Relaxed structures from a DFT study of an adlayer of chd on Ru/Si-terminated CsCl-type RuSi(110)

They can include metastable forms and reference structures, such as a clean host or a free molecule. Learned potentials proposed many of the starting structures, and made any amorphous part.

A slab (C24H32Ru32Si32), relaxed in rev-vdW-DF2 with the first 32 atoms held:
120
Lattice="10.1525 0 0 -3.3842 9.5719 0 0 0 25" pbc="T T F"
Ru 0.846 1.196 6
Si 3.384 1.196 6
Ru 5.922 1.196 6
Si 8.46 1.196 6
Si 0 3.59 6
Ru 2.538 3.59 6
Si 5.076 3.59 6
Ru 7.614 3.59 6
Ru -0.846 5.982 6
Si 1.692 5.982 6
Ru 4.23 5.982 6
Si 6.768 5.982 6
Si -1.692 8.375 6
Ru 0.846 8.375 6
Si 3.384 8.375 6
Ru 5.922 8.375 6
Si 0 0 8.072
Ru 2.538 0 8.072
Si 5.076 0 8.072
Ru 7.614 0 8.072
Ru -0.846 2.393 8.072
Si 1.692 2.393 8.072
Ru 4.23 2.393 8.072
Si 6.768 2.393 8.072
Si -1.692 4.786 8.072
Ru 0.846 4.786 8.072
Si 3.384 4.786 8.072
Ru 5.922 4.786 8.072
Ru -2.538 7.179 8.072
Si 0 7.179 8.072
Ru 2.538 7.179 8.072
Si 5.076 7.179 8.072
Ru 0.85 1.191 10.129
Ru 5.945 1.178 10.098
Ru 2.482 3.613 10.127
Ru 7.637 3.564 10.094
Ru -0.824 5.964 10.098
Ru 4.234 5.977 10.129
Ru 0.868 8.35 10.094
Ru 5.866 8.399 10.127
Si 3.415 1.162 10.195
Si 8.469 1.205 10.197
Si -0.03 3.616 10.245
Si 5.064 3.572 10.154
Si 6.799 5.947 10.195
Si 1.701 5.991 10.197
Si -1.705 8.358 10.154
Si 3.354 8.402 10.245
Ru 4.185 2.409 12.109
Si 6.717 2.442 12.054
Si -0.051 7.228 12.054
Ru 7.57 7.195 12.109
Si 1.689 2.416 12.174
Si 3.41 4.753 12.158
Ru 5.971 4.764 12.211
Si 5.073 7.202 12.174
Si -3.358 9.54 12.158
Ru -0.797 9.55 12.211
Ru 7.588 0.059 12.332
Ru -0.802 2.343 12.293
Ru 0.82 4.846 12.332
Ru 2.582 7.129 12.293
Si 8.423 4.771 12.78
Si 1.654 9.557 12.78
H 4.332 1.806 14.166
H 7.718 6.591 14.165
C 7.465 1.28 14.255
C 0.697 6.066 14.256
C 2.967 0.187 14.406
H 6.491 1.747 14.379
C 8.592 2.206 14.375
H 3.886 4.465 14.372
C 6.353 4.973 14.406
H -0.277 6.532 14.38
C 1.824 6.992 14.374
H -2.885 9.249 14.372
C 4.395 0.725 14.527
C 7.78 5.51 14.527
H 2.243 1.002 14.568
C -0.28 1.686 14.587
C 0.847 4.694 14.566
H 5.628 5.788 14.568
C 3.105 6.473 14.587
C 4.23 9.481 14.566
H 8.349 3.213 14.694
H 1.581 7.999 14.694
H -0.08 4.194 14.839
H 3.303 8.981 14.839
H 0.509 2.375 14.87
H 3.894 7.162 14.869
C -0.086 0.279 15.087
C 3.299 5.066 15.087
H 5.154 3.327 15.261
H -1.614 8.112 15.259
H 2.237 3.219 15.364
C 6.064 3.91 15.403
C 2.025 4.302 15.418
H 5.619 8.005 15.366
C -0.705 8.695 15.402
C 5.408 9.088 15.419
H 0.551 0.339 15.984
C 4.828 0.849 16.01
H 3.936 5.127 15.984
C -1.939 5.634 16.01
H 5.847 1.229 16.121
H -0.921 6.015 16.12
H 4.159 1.614 16.454
C 6.794 3.646 16.504
H 1.73 4.501 16.471
H 7.544 6.399 16.454
C 0.025 8.431 16.503
H 5.113 9.289 16.471
H -1.227 3.69 16.719
H 2.156 8.476 16.72
C 8.054 4.365 16.844
C 1.285 9.151 16.844
H 6.47 2.853 17.186
H -0.299 7.638 17.185
H 8.06 4.638 17.915
H 1.29 9.424 17.915

A slab (C24H32Ru32Si32), relaxed in rev-vdW-DF2 with the first 32 atoms held:
120
Lattice="10.1525 0 0 -3.3842 9.5719 0 0 0 25" pbc="T T F"
Ru 0.846 1.196 6
Si 3.384 1.196 6
Ru 5.922 1.196 6
Si 8.46 1.196 6
Si 0 3.59 6
Ru 2.538 3.59 6
Si 5.076 3.59 6
Ru 7.614 3.59 6
Ru -0.846 5.982 6
Si 1.692 5.982 6
Ru 4.23 5.982 6
Si 6.768 5.982 6
Si -1.692 8.375 6
Ru 0.846 8.375 6
Si 3.384 8.375 6
Ru 5.922 8.375 6
Si 0 0 8.072
Ru 2.538 0 8.072
Si 5.076 0 8.072
Ru 7.614 0 8.072
Ru -0.846 2.393 8.072
Si 1.692 2.393 8.072
Ru 4.23 2.393 8.072
Si 6.768 2.393 8.072
Si -1.692 4.786 8.072
Ru 0.846 4.786 8.072
Si 3.384 4.786 8.072
Ru 5.922 4.786 8.072
Ru -2.538 7.179 8.072
Si 0 7.179 8.072
Ru 2.538 7.179 8.072
Si 5.076 7.179 8.072
Ru 0.882 1.201 10.052
Ru 5.967 1.19 10.054
Ru 2.509 3.62 10.141
Ru 7.585 3.624 10.137
Ru -0.802 5.935 10.148
Ru 0.796 8.365 10.056
Ru 5.865 8.355 10.065
Si 3.416 1.162 10.186
Si 8.498 1.153 10.199
Si 0 3.576 10.189
Si 5.08 3.578 10.187
Ru 4.264 5.936 10.16
Si 1.705 5.997 10.195
Si 6.771 5.986 10.214
Si -1.755 8.389 10.186
Si 3.332 8.377 10.207
Si 1.663 2.382 12.133
Ru 4.252 2.351 12.104
Si 6.749 2.367 12.108
Ru 9.306 2.378 12.114
Ru -2.541 7.21 12.129
Ru 2.505 7.213 12.149
Si 0.028 7.293 12.14
Ru 2.51 0.027 12.214
Ru 7.621 0.01 12.239
Si 3.368 4.758 12.192
Si 8.445 4.788 12.185
Si 5.126 7.26 12.205
Ru 0.877 4.747 12.38
Ru 5.942 4.768 12.385
Si 1.663 9.495 12.901
Si 6.747 9.475 12.934
H 4.261 1.785 14.175
H 9.506 1.799 14.251
C 2.858 0.237 14.38
C 7.99 0.314 14.405
H -0.211 6.344 14.39
C 4.294 0.717 14.547
H 2.159 1.073 14.543
H 7.327 1.19 14.458
H 5.085 3.248 14.478
H 4.484 5.6 14.518
C 0.659 5.693 14.459
C 9.447 0.722 14.596
H -0.554 3.937 14.569
C 5.882 3.973 14.609
C 0.475 4.298 14.568
C 5.541 5.341 14.553
H -1.868 5.949 14.68
H 3.305 3.896 14.757
H 6.33 7.3 14.999
C 1.777 6.335 15.138
H -1.811 8.191 15.105
H 1.732 7.418 15.185
H 3.134 8.498 15.199
H 1.449 2.493 15.254
C -0.889 8.734 15.322
C 6.337 6.281 15.409
C 4.115 8.921 15.4
C 1.363 3.549 15.528
C 6.973 3.522 15.466
H 7.03 2.463 15.714
C 2.749 4.149 15.684
C 7.761 5.819 15.652
C 2.706 5.634 15.817
C 4.735 0.838 16.019
C 7.825 4.389 16.041
C -0.258 0.766 16.075
H 5.804 1.059 16.113
H 0.828 0.881 16.175
H 4.198 1.71 16.434
H 3.465 6.146 16.409
H 5.799 6.334 16.377
H -1.882 6.458 16.381
C -0.206 8.46 16.449
H 9.441 1.679 16.505
H 0.84 3.571 16.508
H 3.297 3.678 16.515
C 4.723 8.632 16.564
H 8.581 4.046 16.753
H 6.82 8.347 16.894
C 1.016 9.195 16.893
C 6.068 9.156 16.94
H 1.873 8.502 16.953
H -0.547 7.657 17.112
H 4.231 7.962 17.276
H 0.871 9.539 17.933
H 6.066 9.476 17.997

A slab (C24H32Ru32Si32), relaxed in rev-vdW-DF2 with the first 32 atoms held:
120
Lattice="10.1525 0 0 -3.3842 9.5719 0 0 0 25" pbc="T T F"
Ru 0.846 1.196 6
Si 3.384 1.196 6
Ru 5.922 1.196 6
Si 8.46 1.196 6
Si 0 3.59 6
Ru 2.538 3.59 6
Si 5.076 3.59 6
Ru 7.614 3.59 6
Ru -0.846 5.982 6
Si 1.692 5.982 6
Ru 4.23 5.982 6
Si 6.768 5.982 6
Si -1.692 8.375 6
Ru 0.846 8.375 6
Si 3.384 8.375 6
Ru 5.922 8.375 6
Si 0 0 8.072
Ru 2.538 0 8.072
Si 5.076 0 8.072
Ru 7.614 0 8.072
Ru -0.846 2.393 8.072
Si 1.692 2.393 8.072
Ru 4.23 2.393 8.072
Si 6.768 2.393 8.072
Si -1.692 4.786 8.072
Ru 0.846 4.786 8.072
Si 3.384 4.786 8.072
Ru 5.922 4.786 8.072
Ru -2.538 7.179 8.072
Si 0 7.179 8.072
Ru 2.538 7.179 8.072
Si 5.076 7.179 8.072
Ru 0.876 1.2 10.057
Ru 5.963 1.191 10.056
Ru 2.515 3.619 10.138
Ru 0.794 8.359 10.059
Ru 5.871 8.353 10.065
Si 3.42 1.163 10.177
Si 8.499 1.154 10.191
Si 0 3.579 10.192
Si 5.083 3.583 10.184
Ru 7.593 3.623 10.152
Ru -0.806 5.931 10.157
Ru 4.266 5.94 10.151
Si 1.695 5.993 10.214
Si 6.776 5.99 10.227
Si -1.749 8.381 10.183
Si 3.334 8.374 10.183
Si 1.662 2.393 12.108
Ru 4.245 2.368 12.105
Si 6.74 2.39 12.094
Ru 9.301 2.375 12.131
Ru -2.535 7.225 12.141
Ru 2.525 7.237 12.138
Ru 2.527 0.037 12.194
Ru 7.615 0.016 12.213
Si 3.382 4.799 12.171
Si 8.454 4.796 12.225
Si 0.032 7.279 12.172
Si 5.126 7.271 12.217
Ru 0.884 4.784 12.382
Ru 5.921 4.8 12.397
Si 1.689 9.527 12.852
Si 6.771 9.526 12.87
H 4.271 1.858 14.112
H 9.348 1.975 14.088
C 2.896 0.291 14.341
C 7.985 0.375 14.36
H 7.265 1.206 14.403
C 4.326 0.784 14.482
C 9.416 0.887 14.454
H 2.184 1.119 14.479
H 5.204 3.218 14.536
H 3.191 3.699 14.563
C 5.957 3.996 14.603
C 1.063 4.109 14.604
C 5.514 5.337 14.588
C 0.835 5.495 14.551
H 4.437 5.513 14.611
H -0.183 5.869 14.619
H -1.921 6.246 14.581
H 0.192 3.466 14.72
H 1.772 7.453 14.859
H 6.173 7.346 15.032
C 1.837 6.397 15.121
H -1.773 8.282 15.106
C 2.346 3.645 15.27
H 3.253 8.528 15.311
C -0.84 8.809 15.303
C 7.155 3.628 15.354
C 6.287 6.325 15.414
C 4.215 9.02 15.432
H 2.264 2.593 15.569
H 7.323 2.571 15.564
C 7.76 5.985 15.563
C 4.787 0.926 15.948
C -0.219 1.065 15.9
H 0.858 1.274 15.927
C 7.989 4.551 15.863
H 5.853 1.176 16.029
C 2.665 5.961 16.09
H 9.431 1.957 16.319
H -1.919 6.622 16.319
H 4.236 1.786 16.371
H 5.811 6.319 16.417
C -0.137 8.539 16.417
H -1.303 4.257 16.469
C 2.687 4.515 16.483
H 3.32 6.658 16.615
C 4.901 8.854 16.577
H 7.023 8.683 16.733
H 1.955 8.579 16.845
C 1.1 9.274 16.823
C 6.242 9.458 16.829
H 3.678 4.232 16.877
H -0.472 7.749 17.098
H 1.966 4.335 17.308
H 4.497 8.204 17.36
H 4.377 0.038 17.871
H 9.699 0.232 17.875

A slab (C24H32Ru32Si32), relaxed in rev-vdW-DF2 with the first 32 atoms held:
120
Lattice="10.1525 0 0 -3.3842 9.5719 0 0 0 25" pbc="T T F"
Ru 0.846 1.196 6
Si 3.384 1.196 6
Ru 5.922 1.196 6
Si 8.46 1.196 6
Si 0 3.59 6
Ru 2.538 3.59 6
Si 5.076 3.59 6
Ru 7.614 3.59 6
Ru -0.846 5.982 6
Si 1.692 5.982 6
Ru 4.23 5.982 6
Si 6.768 5.982 6
Si -1.692 8.375 6
Ru 0.846 8.375 6
Si 3.384 8.375 6
Ru 5.922 8.375 6
Si 0 0 8.072
Ru 2.538 0 8.072
Si 5.076 0 8.072
Ru 7.614 0 8.072
Ru -0.846 2.393 8.072
Si 1.692 2.393 8.072
Ru 4.23 2.393 8.072
Si 6.768 2.393 8.072
Si -1.692 4.786 8.072
Ru 0.846 4.786 8.072
Si 3.384 4.786 8.072
Ru 5.922 4.786 8.072
Ru -2.538 7.179 8.072
Si 0 7.179 8.072
Ru 2.538 7.179 8.072
Si 5.076 7.179 8.072
Ru 0.853 1.185 10.124
Ru 5.928 1.184 10.081
Ru 2.49 3.602 10.134
Ru 7.625 3.568 10.067
Ru -0.827 5.968 10.106
Ru 4.223 5.978 10.129
Ru 0.865 8.347 10.09
Ru 5.889 8.384 10.115
Si 3.417 1.169 10.199
Si 8.457 1.19 10.2
Si -0.024 3.631 10.233
Si 5.075 3.569 10.161
Si 1.702 5.991 10.212
Si 6.807 5.963 10.191
Si -1.709 8.37 10.17
Si 3.353 8.391 10.232
Ru 4.203 2.404 12.128
Si 6.745 2.463 12.067
Si -0.029 7.239 12.059
Ru 7.571 7.206 12.133
Si 0.062 0.015 12.226
Si 1.656 2.408 12.193
Ru 9.299 2.355 12.233
Si 3.423 4.756 12.155
Ru 5.982 4.789 12.185
Si 5.068 7.224 12.16
Ru -0.775 9.568 12.211
Ru 7.609 0.09 12.25
Ru 0.835 4.839 12.332
Ru 2.58 7.13 12.313
Si 5.108 0.005 12.828
Si 8.446 4.776 12.786
H 4.309 1.862 14.137
H 7.686 6.667 14.123
C 7.662 1.037 14.317
C 0.734 5.994 14.285
C 2.976 0.21 14.377
H 6.729 1.609 14.376
C 8.837 1.938 14.38
H 3.967 4.444 14.359
C 6.367 5.009 14.359
H -0.244 6.45 14.402
C 1.851 6.936 14.402
C 4.386 0.78 14.514
C 7.776 5.579 14.479
H 2.225 0.994 14.57
H 8.484 2.942 14.641
C 0.901 4.619 14.568
H 5.632 5.804 14.568
C 3.144 6.434 14.584
H 1.598 7.935 14.741
H -3.09 9.145 14.662
H -0.006 4.066 14.807
H 3.933 7.136 14.84
H 5.283 3.253 15.141
C 3.358 5.024 15.072
H -1.519 8.052 15.144
H 0.715 1.951 15.177
C 4.232 9.43 15.163
H 2.33 3.147 15.281
C 6.151 3.888 15.309
C -0.662 8.689 15.345
H 3.258 8.965 15.286
C -0.267 1.517 15.4
C 2.101 4.221 15.384
C 10.011 0.009 15.592
C 5.308 8.945 15.82
C 4.782 0.955 16.001
H 3.988 5.09 15.974
C -1.967 5.73 15.963
H 5.801 1.331 16.115
H -0.973 6.163 16.091
H 4.111 1.741 16.401
H -0.573 1.938 16.381
C 6.912 3.628 16.388
H 1.815 4.368 16.447
H 7.467 6.453 16.401
H -2.817 9.359 16.4
H 5.23 8.059 16.458
C 0.029 8.48 16.479
H -1.125 3.85 16.658
C 8.1 4.441 16.77
H 2.119 8.647 16.87
C 1.214 9.287 16.879
H 6.667 2.78 17.033
H -0.261 7.664 17.148
H 8.054 4.691 17.847
H 4.501 0.039 17.931
